Relaxed surfaces of Cu2C3S3 (P-1)

Miller indices refer to the conventional cell with roughly a = 3.9 Å, b = 8.2 Å, c = 8.3 Å, alpha = 64.0°, beta = 83.5°, gamma = 84.5°. A slab's termination, or an adsorbate's site, needn't be the most stable one. Unless it was free, the lattice is the bulk crystal's, which may come from another functional.

A (001) slab (12 C, 8 Cu and 12 S atoms), relaxed in r2SCAN+rVV10 with the first 15 atoms held:
32
Lattice="3.8046 0 0 0.8099 8.1497 0 0 0 29.3107" pbc="T T F"
C 1.622 0.592 11.615
C 3.419 6.515 11.668
C 2.814 7.596 12.318
S 0.786 1.904 12.412
S 3.867 5.076 12.551
S 2.602 7.529 14.062
Cu 1.594 2.262 14.472
Cu 3.014 5.39 14.655
Cu 3.624 0.369 14.839
S 3.426 3.251 15.249
S 2.161 5.704 16.759
S 0.628 0.727 16.899
C 3.214 3.185 16.993
C 2.609 4.265 17.643
C 3.597 2.039 17.696
S 3.473 7.773 7.818
Cu 1.605 6.593 8.022
S 1.649 2.208 9.414
S 4.25 5.2 9.405
C 3.255 7.74 9.573
C 1.903 0.715 10.245
C 3.615 6.58 10.288
Cu 0.789 3.604 10.953
Cu 1.329 7.121 18.318
C 2.362 4.199 19.018
C 3.323 1.959 19.064
C 2.737 3.05 19.731
S 3.581 0.425 19.932
S 1.635 5.542 19.881
Cu 1.63 0.865 20.961
Cu 0.447 4.146 21.213
S 2.357 2.96 21.492

A (101) slab (18 C, 12 Cu and 18 S atoms), relaxed in r2SCAN+rVV10 with the first 20 atoms held:
48
Lattice="8.1899 0 0 3.2729 8.1468 0 0 0 24.3791" pbc="T T F"
S 5.434 6.777 10.43
Cu 2.389 0.91 10.51
Cu 4.025 4.983 10.51
S 2.617 3.189 10.59
S 8.491 1.19 11.322
S 10.538 6.219 11.311
C 9.419 3.746 11.493
Cu 5.643 0.616 11.589
C 8.404 2.86 11.865
C 9.316 5.093 11.851
C 7.301 3.291 12.608
C 8.213 5.525 12.594
Cu 10.974 7.769 12.87
C 7.198 4.638 12.966
S 6.079 2.166 13.148
S 8.126 7.195 13.137
Cu 4.402 3.401 13.949
S 5.81 5.196 13.869
Cu 6.038 7.475 13.949
S 2.993 1.607 14.029
S 2.521 4.921 7.503
S 8.108 2.896 7.588
S 10.177 7.954 7.817
C 9.121 5.445 8.042
C 8.048 4.549 8.272
C 8.948 6.796 8.379
Cu 6.167 1.851 8.545
Cu 1.953 2.922 8.511
Cu 3.627 6.732 8.797
C 6.911 4.962 8.981
Cu 8.419 1.126 9.086
C 7.828 7.202 9.103
S 5.619 3.845 9.352
C 6.82 6.287 9.437
S 4.479 0.721 9.665
S 3.947 7.73 14.787
C 1.609 2.16 14.926
S 2.812 4.612 14.939
C 0.575 1.266 15.287
C 1.522 3.513 15.326
Cu 8.418 7.51 15.28
C 7.659 1.687 16.01
C 8.595 3.975 16.022
Cu 10.539 6.569 15.962
C 7.511 3.081 16.33
S 6.494 0.535 16.671
S 8.555 5.611 16.658
S 6.081 3.65 17.007

A (101) slab (36 C, 24 Cu and 36 S atoms), relaxed in r2SCAN+rVV10 with the first 40 atoms held:
96
Lattice="8.7796 0 0 2.6735 15.199 0 0 0 24.459" pbc="T T F"
S 5.261 5.084 10.43
S 10.988 12.683 10.43
Cu 3.072 5.722 10.51
Cu 7.461 5.722 10.51
Cu 4.408 13.321 10.51
Cu 8.798 13.321 10.51
S 9.661 6.36 10.59
S 6.608 13.959 10.59
S 6.646 0.139 11.311
S 1.216 0.164 11.322
S 3.593 7.739 11.311
S 6.943 7.763 11.322
C 3.934 0.256 11.493
C 9.661 7.855 11.493
Cu 8.401 2.593 11.589
Cu 5.348 10.192 11.589
C 2.733 0.868 11.865
C 5.146 0.854 11.851
C 2.093 8.453 11.851
C 8.46 8.467 11.865
C 5.135 2.038 12.594
C 2.723 2.052 12.608
C 2.082 9.637 12.594
C 8.449 9.651 12.608
Cu 8.247 0.313 12.87
Cu 5.194 7.912 12.87
C 3.934 2.65 12.966
C 9.661 10.249 12.966
S 6.652 2.742 13.137
S 1.223 2.766 13.148
S 3.599 10.341 13.137
S 6.949 10.366 13.148
S 3.934 4.145 13.869
Cu 1.744 4.783 13.949
Cu 6.134 4.783 13.949
S 9.66 11.744 13.869
Cu 3.081 12.383 13.949
Cu 7.471 12.383 13.949
S 8.334 5.421 14.029
S 5.281 13.021 14.029
S 2.188 7.151 7.478
S 8.175 14.7 7.511
S 2.653 1.176 7.597
S 8.124 1.134 7.824
S 4.935 8.705 7.789
S 8.242 8.715 7.82
C 5.399 1.171 8.053
C 2.196 8.705 8.14
C 4.17 1.84 8.279
C 6.59 1.836 8.393
C 3.43 9.362 8.445
C 9.744 9.376 8.446
Cu 6.61 10.184 8.513
Cu 6.104 14.5 8.52
Cu 0.967 2.598 8.553
Cu 10.248 14.342 8.775
C 4.134 3.055 8.978
Cu 1.112 0.23 9.091
C 6.549 3.027 9.111
C 9.755 10.594 9.131
Cu 6.505 7.86 9.179
C 3.411 10.552 9.161
S 2.624 3.854 9.335
C 5.328 3.634 9.442
C 2.197 11.173 9.521
S 8.246 11.384 9.5
S 8.062 3.724 9.676
S 4.941 11.267 9.656
S 5.601 6.838 14.803
S 11.259 14.38 14.783
C 8.345 6.931 14.938
S 2.296 6.721 14.959
C 5.214 14.47 15.017
S 7.918 14.25 15.124
C 9.567 7.51 15.328
C 7.131 7.552 15.298
Cu 4.037 10.245 15.28
C 3.993 15.077 15.348
Cu 6.757 2.675 15.368
C 6.408 15.049 15.482
Cu 9.074 3.762 15.684
Cu 6.902 0.307 15.906
Cu 4.438 3.604 15.939
Cu 3.932 7.92 15.946
C 7.112 8.743 16.014
C 9.577 8.729 16.013
C 1.279 1.07 16.066
C 3.698 1.065 16.18
C 8.346 9.4 16.319
C 2.47 1.734 16.406
S 8.524 1.772 16.635
S 2.3 9.39 16.639
S 5.607 9.399 16.67
S 5.216 1.73 16.862
S 2.367 3.404 16.948
S 8.354 10.953 16.981
